Relaxed crystal structures

Ga3Al5O12 (Pm), relaxed in HSE06:
{"group": "Pm", "cell": {"a": 11.961, "b": 2.944, "c": 5.695, "beta": 104.25}, "sites": [["Ga", "1a", 0.0905, 0, 0.795], ["Ga", "1a", 0.9084, 0, 0.2026], ["Ga", "1b", 0.5901, 0.5, 0.7968], ["Al", "1b", 0.4087, 0.5, 0.2034], ["Al", "1a", 0.3408, 0, 0.6841], ["Al", "1a", 0.6555, 0, 0.3176], ["Al", "1b", 0.838, 0.5, 0.6782], ["Al", "1b", 0.162, 0.5, 0.3177], ["O", "1a", 0.1647, 0, 0.1155], ["O", "1a", 0.8333, 0, 0.8814], ["O", "1b", 0.6611, 0.5, 0.118], ["O", "1b", 0.3393, 0.5, 0.8909], ["O", "1a", 0.1768, 0, 0.5627], ["O", "1a", 0.8227, 0, 0.4361], ["O", "1b", 0.6725, 0.5, 0.5592], ["O", "1b", 0.327, 0.5, 0.4321], ["O", "1a", 0.4934, 0, 0.2544], ["O", "1a", 0.4986, 0, 0.7381], ["O", "1b", 1.0017, 0.5, 0.2593], ["O", "1b", -0.0025, 0.5, 0.7383]]}

Ga3Al5O12 (R3), relaxed in HSE06:
{"group": "R3", "cell": {"a": 4.839, "c": 26.34}, "sites": [["Ga", "3a", 0, 0, 0.3235], ["Ga", "3a", 0, 0, 0.6808], ["Ga", "3a", 0, 0, 0.0769], ["Al", "3a", 0, 0, 0.4304], ["Al", "3a", 0, 0, 0.1792], ["Al", "3a", 0, 0, 0.8276], ["Al", "3a", 0, 0, 0.5763], ["Al", "3a", 0, 0, 0.9271], ["O", "9b", 0.688, -0.0019, 0.1301], ["O", "9b", 0.2969, -0.0023, 0.3796], ["O", "9b", 0.6895, -0.0119, 0.6261], ["O", "9b", 0.3054, -0.0017, 0.8781]]}

Ga5O3(BO3)3 (R-3c), relaxed in HSE06:
{"group": "R-3c", "cell": {"a": 9.482, "c": 14.298}, "sites": [["Ga", "12c", 0, 0, 0.3427], ["Ga", "18d", 0.5, 0, 0], ["B", "18e", 0.5013, 0, 0.25], ["O", "18e", 0.8401, 0, 0.25], ["O", "18e", 0.3576, 0, 0.25], ["O", "36f", 0.5033, 0.8557, 0.2636]]}

Ga3Al5O12 (Cm), relaxed in HSE06:
{"group": "Im", "cell": {"a": 11.958, "b": 2.944, "c": 11.392, "beta": 104.25}, "sites": [["Ga", "2a", 0.0905, 0, 0.398], ["Ga", "2a", 0.089, 0, 0.8995], ["Ga", "2a", 0.9064, 0, 0.1019], ["Al", "2a", 0.9091, 0, 0.6026], ["Al", "2a", 0.3387, 0, 0.339], ["Al", "2a", 0.339, 0, 0.8436], ["Al", "2a", 0.6563, 0, 0.1604], ["Al", "2a", 0.6598, 0, 0.6588], ["O", "2a", 0.1639, 0, 0.0587], ["O", "2a", 0.1609, 0, 0.5596], ["O", "2a", 0.8383, 0, 0.4471], ["O", "2a", 0.8331, 0, 0.9404], ["O", "2a", 0.1748, 0, 0.28], ["O", "2a", 0.1731, 0, 0.7823], ["O", "2a", 0.8224, 0, 0.2204], ["O", "2a", 0.8261, 0, 0.7154], ["O", "2a", 0.4938, 0, 0.1288], ["O", "2a", 0.4999, 0, 0.6292], ["O", "2a", 0.4969, 0, 0.3707], ["O", "2a", 0.4979, 0, 0.8691]]}

Ga5Al3O12 (Cm), relaxed in HSE06:
{"group": "Im", "cell": {"a": 12.073, "b": 2.977, "c": 11.492, "beta": 104.22}, "sites": [["Ga", "2a", 0.0905, 0, 0.398], ["Ga", "2a", 0.0958, 0, 0.8986], ["Ga", "2a", 0.9114, 0, 0.1041], ["Ga", "2a", 0.9107, 0, 0.6001], ["Ga", "2a", 0.3418, 0, 0.3413], ["Al", "2a", 0.3407, 0, 0.84], ["Al", "2a", 0.6609, 0, 0.1582], ["Al", "2a", 0.66, 0, 0.6581], ["O", "2a", 0.1646, 0, 0.0588], ["O", "2a", 0.1632, 0, 0.5581], ["O", "2a", 0.8369, 0, 0.4403], ["O", "2a", 0.8347, 0, 0.9457], ["O", "2a", 0.1714, 0, 0.2785], ["O", "2a", 0.1775, 0, 0.78], ["O", "2a", 0.8254, 0, 0.2186], ["O", "2a", 0.8239, 0, 0.7144], ["O", "2a", 0.502, 0, 0.1293], ["O", "2a", 0.5017, 0, 0.6289], ["O", "2a", 0.5055, 0, 0.3704], ["O", "2a", 0.4989, 0, 0.8698]]}

Tm3Lu5O12 (R-3), relaxed in HSE06:
{"group": "R-3", "cell": {"a": 14.699, "c": 8.996}, "sites": [["Lu", "3b", 0, 0, 0.5], ["Lu", "9d", 0.5, 0, 0.5], ["Lu", "18f", 0.1056, 0.1777, 0.1445], ["Tm", "18f", 0.8944, 0.3221, 0.8556], ["O", "18f", 0.9166, 0.0724, 0.6156], ["O", "18f", 0.1702, 0.6014, 0.5574], ["O", "18f", 0.5181, 0.9929, 0.2537], ["O", "18f", 0.395, 0.3337, 0.5727]]}
